Relaxed surfaces of NiPt2Sb2In (P63/mmc)

Miller indices refer to the conventional cell with roughly a = 4.1 Å, c = 16.0 Å. A slab's termination, or an adsorbate's site, needn't be the most stable one. Unless it was free, the lattice is the bulk crystal's, which may come from another functional.

A (10-10) slab (6 In, 6 Ni, 12 Pt and 12 Sb atoms), relaxed in r2SCAN:
36
Lattice="4.085 0 0 0 16.0379 0 0 0 23.774" pbc="T T F"
In 0 4.009 7.35
Sb 0 9.269 7.368
Sb 0 14.788 7.368
Pt 2.043 2.565 8.322
Pt 2.043 5.454 8.322
Ni 2.043 8.061 8.515
Pt 2.043 10.64 8.463
Pt 2.043 13.417 8.463
Ni 2.043 15.996 8.515
Sb 0 1.207 9.429
Sb 0 6.812 9.429
In 0 12.028 9.591
In 2.043 4.009 10.642
Sb 2.043 9.308 10.773
Sb 2.043 14.749 10.773
Pt 0 2.588 11.786
Pt 0 5.431 11.786
Ni 0 0 11.887
Ni 0 8.019 11.887
Pt 0 10.607 11.988
Pt 0 13.45 11.988
Sb 2.043 1.289 13.001
Sb 2.043 6.73 13.001
In 2.043 12.028 13.132
In 0 4.009 14.183
Sb 0 9.226 14.345
Sb 0 14.831 14.345
Ni 2.043 0.042 15.259
Pt 2.043 2.621 15.311
Pt 2.043 5.398 15.311
Ni 2.043 7.977 15.259
Pt 2.043 10.584 15.452
Pt 2.043 13.473 15.452
Sb 0 1.25 16.406
Sb 0 6.769 16.406
In 0 12.028 16.424

A (10-10) slab with H added as an adsorbate (1 H, 12 In, 12 Ni, 24 Pt and 24 Sb atoms), relaxed in r2SCAN with the first 48 atoms held:
73
Lattice="8.1701 0 0 0 16.0379 0 0 0 23.774" pbc="T T F"
In 0 4.009 6.1
In 4.085 4.009 6.1
Sb 0 9.269 6.118
Sb 4.085 9.269 6.118
Sb 0 14.788 6.118
Sb 4.085 14.788 6.118
Pt 2.043 2.565 7.072
Pt 6.128 2.565 7.072
Pt 2.043 5.454 7.072
Pt 6.128 5.454 7.072
Pt 2.043 10.64 7.213
Pt 6.128 10.64 7.213
Pt 2.043 13.417 7.213
Pt 6.128 13.417 7.213
Ni 2.043 8.061 7.265
Ni 6.128 8.061 7.265
Ni 2.043 15.996 7.265
Ni 6.128 15.996 7.265
Sb 0 1.207 8.179
Sb 4.085 1.207 8.179
Sb 0 6.812 8.179
Sb 4.085 6.812 8.179
In 0 12.028 8.341
In 4.085 12.028 8.341
In 2.043 4.009 9.392
In 6.128 4.009 9.392
Sb 2.043 9.308 9.523
Sb 6.128 9.308 9.523
Sb 2.043 14.749 9.523
Sb 6.128 14.749 9.523
Pt 0 2.588 10.536
Pt 4.085 2.588 10.536
Pt 0 5.431 10.536
Pt 4.085 5.431 10.536
Ni 0 0 10.637
Ni 4.085 0 10.637
Ni 0 8.019 10.637
Ni 4.085 8.019 10.637
Pt 0 10.607 10.738
Pt 4.085 10.607 10.738
Pt 0 13.45 10.738
Pt 4.085 13.45 10.738
Sb 2.043 1.289 11.751
Sb 6.128 1.289 11.751
Sb 2.043 6.73 11.751
Sb 6.128 6.73 11.751
In 2.043 12.028 11.882
In 6.128 12.028 11.882
In 0 4.009 12.927
In 4.085 4.009 12.927
Sb 0.004 9.226 13.092
Sb 4.081 9.226 13.092
Sb 0.004 14.831 13.092
Sb 4.081 14.831 13.092
Ni 6.128 0.029 14.001
Ni 2.043 0.061 14.016
Ni 2.043 7.957 14.016
Ni 6.128 7.989 14.001
Pt 2.043 2.604 14.13
Pt 6.128 2.622 14.07
Pt 2.043 5.414 14.13
Pt 6.128 5.396 14.07
Pt 2.043 10.574 14.204
Pt 6.128 10.583 14.201
Pt 2.043 13.482 14.204
Pt 6.128 13.473 14.201
Sb 4.122 1.199 15.181
Sb 8.133 1.199 15.181
H 2.043 4.009 15.196
Sb 4.122 6.819 15.181
Sb 8.133 6.819 15.181
In 0.002 12.028 15.159
In 4.083 12.028 15.159

A (10-10) slab with H added as an adsorbate (1 H, 12 In, 12 Ni, 24 Pt and 24 Sb atoms), relaxed in r2SCAN with the first 48 atoms held:
73
Lattice="8.1701 0 0 0 16.0379 0 0 0 23.774" pbc="T T F"
In 0 4.009 6.1
In 4.085 4.009 6.1
Sb 0 9.269 6.118
Sb 4.085 9.269 6.118
Sb 0 14.788 6.118
Sb 4.085 14.788 6.118
Pt 2.043 2.565 7.072
Pt 6.128 2.565 7.072
Pt 2.043 5.454 7.072
Pt 6.128 5.454 7.072
Pt 2.043 10.64 7.213
Pt 6.128 10.64 7.213
Pt 2.043 13.417 7.213
Pt 6.128 13.417 7.213
Ni 2.043 8.061 7.265
Ni 6.128 8.061 7.265
Ni 2.043 15.996 7.265
Ni 6.128 15.996 7.265
Sb 0 1.207 8.179
Sb 4.085 1.207 8.179
Sb 0 6.812 8.179
Sb 4.085 6.812 8.179
In 0 12.028 8.341
In 4.085 12.028 8.341
In 2.043 4.009 9.392
In 6.128 4.009 9.392
Sb 2.043 9.308 9.523
Sb 6.128 9.308 9.523
Sb 2.043 14.749 9.523
Sb 6.128 14.749 9.523
Pt 0 2.588 10.536
Pt 4.085 2.588 10.536
Pt 0 5.431 10.536
Pt 4.085 5.431 10.536
Ni 0 0 10.637
Ni 4.085 0 10.637
Ni 0 8.019 10.637
Ni 4.085 8.019 10.637
Pt 0 10.607 10.738
Pt 4.085 10.607 10.738
Pt 0 13.45 10.738
Pt 4.085 13.45 10.738
Sb 2.043 1.289 11.751
Sb 6.128 1.289 11.751
Sb 2.043 6.73 11.751
Sb 6.128 6.73 11.751
In 2.043 12.028 11.882
In 6.128 12.028 11.882
In 0.013 4.004 12.931
In 4.072 4.004 12.931
Sb 4.095 9.212 13.068
Sb 8.16 9.212 13.068
Sb 0.004 14.826 13.099
Sb 4.081 14.826 13.099
Ni 2.043 0.035 14.013
Ni 6.128 0.039 14.011
Ni 6.128 7.965 14.021
Pt 2.043 2.617 14.07
Pt 6.128 2.62 14.061
Pt 2.043 5.413 14.067
Pt 6.128 5.375 14.054
Ni 2.043 7.997 14.13
Pt 6.128 10.57 14.186
Pt 2.043 13.442 14.183
Pt 6.128 13.475 14.202
Pt 2.043 10.578 14.331
Sb 4.09 1.234 15.159
Sb 8.165 1.234 15.159
Sb 4.109 6.743 15.178
Sb 8.146 6.743 15.178
In 4.105 12.031 15.191
In 8.151 12.031 15.191
H 2.043 9.172 15.312

A (10-10) slab with S added as an adsorbate (12 In, 12 Ni, 24 Pt, 1 S and 24 Sb atoms), relaxed in r2SCAN with the first 48 atoms held:
73
Lattice="8.1701 0 0 0 16.0379 0 0 0 23.774" pbc="T T F"
In 0 4.009 6.1
In 4.085 4.009 6.1
Sb 0 9.269 6.118
Sb 4.085 9.269 6.118
Sb 0 14.788 6.118
Sb 4.085 14.788 6.118
Pt 2.043 2.565 7.072
Pt 6.128 2.565 7.072
Pt 2.043 5.454 7.072
Pt 6.128 5.454 7.072
Pt 2.043 10.64 7.213
Pt 6.128 10.64 7.213
Pt 2.043 13.417 7.213
Pt 6.128 13.417 7.213
Ni 2.043 8.061 7.265
Ni 6.128 8.061 7.265
Ni 2.043 15.996 7.265
Ni 6.128 15.996 7.265
Sb 0 1.207 8.179
Sb 4.085 1.207 8.179
Sb 0 6.812 8.179
Sb 4.085 6.812 8.179
In 0 12.028 8.341
In 4.085 12.028 8.341
In 2.043 4.009 9.392
In 6.128 4.009 9.392
Sb 2.043 9.308 9.523
Sb 6.128 9.308 9.523
Sb 2.043 14.749 9.523
Sb 6.128 14.749 9.523
Pt 0 2.588 10.536
Pt 4.085 2.588 10.536
Pt 0 5.431 10.536
Pt 4.085 5.431 10.536
Ni 0 0 10.637
Ni 4.085 0 10.637
Ni 0 8.019 10.637
Ni 4.085 8.019 10.637
Pt 0 10.607 10.738
Pt 4.085 10.607 10.738
Pt 0 13.45 10.738
Pt 4.085 13.45 10.738
Sb 2.043 1.289 11.751
Sb 6.128 1.289 11.751
Sb 2.043 6.73 11.751
Sb 6.128 6.73 11.751
In 2.043 12.028 11.882
In 6.128 12.028 11.882
In 4.092 4.009 12.932
In 8.163 4.009 12.932
Sb 0.012 9.238 13.091
Sb 4.073 9.238 13.091
Sb 0.012 14.818 13.09
Sb 4.073 14.818 13.09
Ni 2.043 0.029 14.028
Ni 6.128 0.014 13.964
Ni 2.043 7.987 14.028
Ni 6.128 8.004 13.965
Pt 2.043 2.56 14.126
Pt 6.128 2.612 14.082
Pt 6.128 5.406 14.083
Pt 2.043 5.456 14.125
Pt 2.043 10.585 14.213
Pt 6.128 10.587 14.201
Pt 2.043 13.472 14.212
Pt 6.128 13.471 14.202
Sb 4.15 1.16 15.194
Sb 8.105 1.16 15.194
Sb 4.15 6.857 15.193
Sb 8.105 6.857 15.193
In 4.087 12.028 15.168
In 8.169 12.028 15.168
S 2.043 4.007 15.95

A (10-10) slab with S added as an adsorbate (12 In, 12 Ni, 24 Pt, 1 S and 24 Sb atoms), relaxed in r2SCAN with the first 48 atoms held:
73
Lattice="8.1701 0 0 0 16.0379 0 0 0 23.774" pbc="T T F"
In 0 4.009 6.1
In 4.085 4.009 6.1
Sb 0 9.269 6.118
Sb 4.085 9.269 6.118
Sb 0 14.788 6.118
Sb 4.085 14.788 6.118
Pt 2.043 2.565 7.072
Pt 6.128 2.565 7.072
Pt 2.043 5.454 7.072
Pt 6.128 5.454 7.072
Pt 2.043 10.64 7.213
Pt 6.128 10.64 7.213
Pt 2.043 13.417 7.213
Pt 6.128 13.417 7.213
Ni 2.043 8.061 7.265
Ni 6.128 8.061 7.265
Ni 2.043 15.996 7.265
Ni 6.128 15.996 7.265
Sb 0 1.207 8.179
Sb 4.085 1.207 8.179
Sb 0 6.812 8.179
Sb 4.085 6.812 8.179
In 0 12.028 8.341
In 4.085 12.028 8.341
In 2.043 4.009 9.392
In 6.128 4.009 9.392
Sb 2.043 9.308 9.523
Sb 6.128 9.308 9.523
Sb 2.043 14.749 9.523
Sb 6.128 14.749 9.523
Pt 0 2.588 10.536
Pt 4.085 2.588 10.536
Pt 0 5.431 10.536
Pt 4.085 5.431 10.536
Ni 0 0 10.637
Ni 4.085 0 10.637
Ni 0 8.019 10.637
Ni 4.085 8.019 10.637
Pt 0 10.607 10.738
Pt 4.085 10.607 10.738
Pt 0 13.45 10.738
Pt 4.085 13.45 10.738
Sb 2.043 1.289 11.751
Sb 6.128 1.289 11.751
Sb 2.043 6.73 11.751
Sb 6.128 6.73 11.751
In 2.043 12.028 11.882
In 6.128 12.028 11.882
In 0.028 3.998 12.917
In 4.057 3.998 12.917
Sb 4.111 9.245 13.061
Sb 8.144 9.245 13.061
Sb 0 14.843 13.09
Sb 4.085 14.843 13.09
Ni 2.043 0.042 14.011
Ni 6.128 0.058 14.01
Pt 6.128 5.37 14.03
Ni 2.043 7.977 13.967
Pt 2.043 2.616 14.08
Pt 6.128 2.639 14.061
Pt 2.043 5.39 14.099
Ni 6.128 7.972 14.06
Pt 6.128 10.59 14.201
Pt 2.043 13.465 14.163
Pt 6.128 13.497 14.201
Pt 2.043 10.578 14.455
Sb 4.093 1.235 15.161
Sb 8.162 1.235 15.161
Sb 4.099 6.776 15.21
Sb 8.156 6.776 15.21
In 4.104 12.07 15.181
In 8.151 12.07 15.181
S 2.043 8.799 16.026
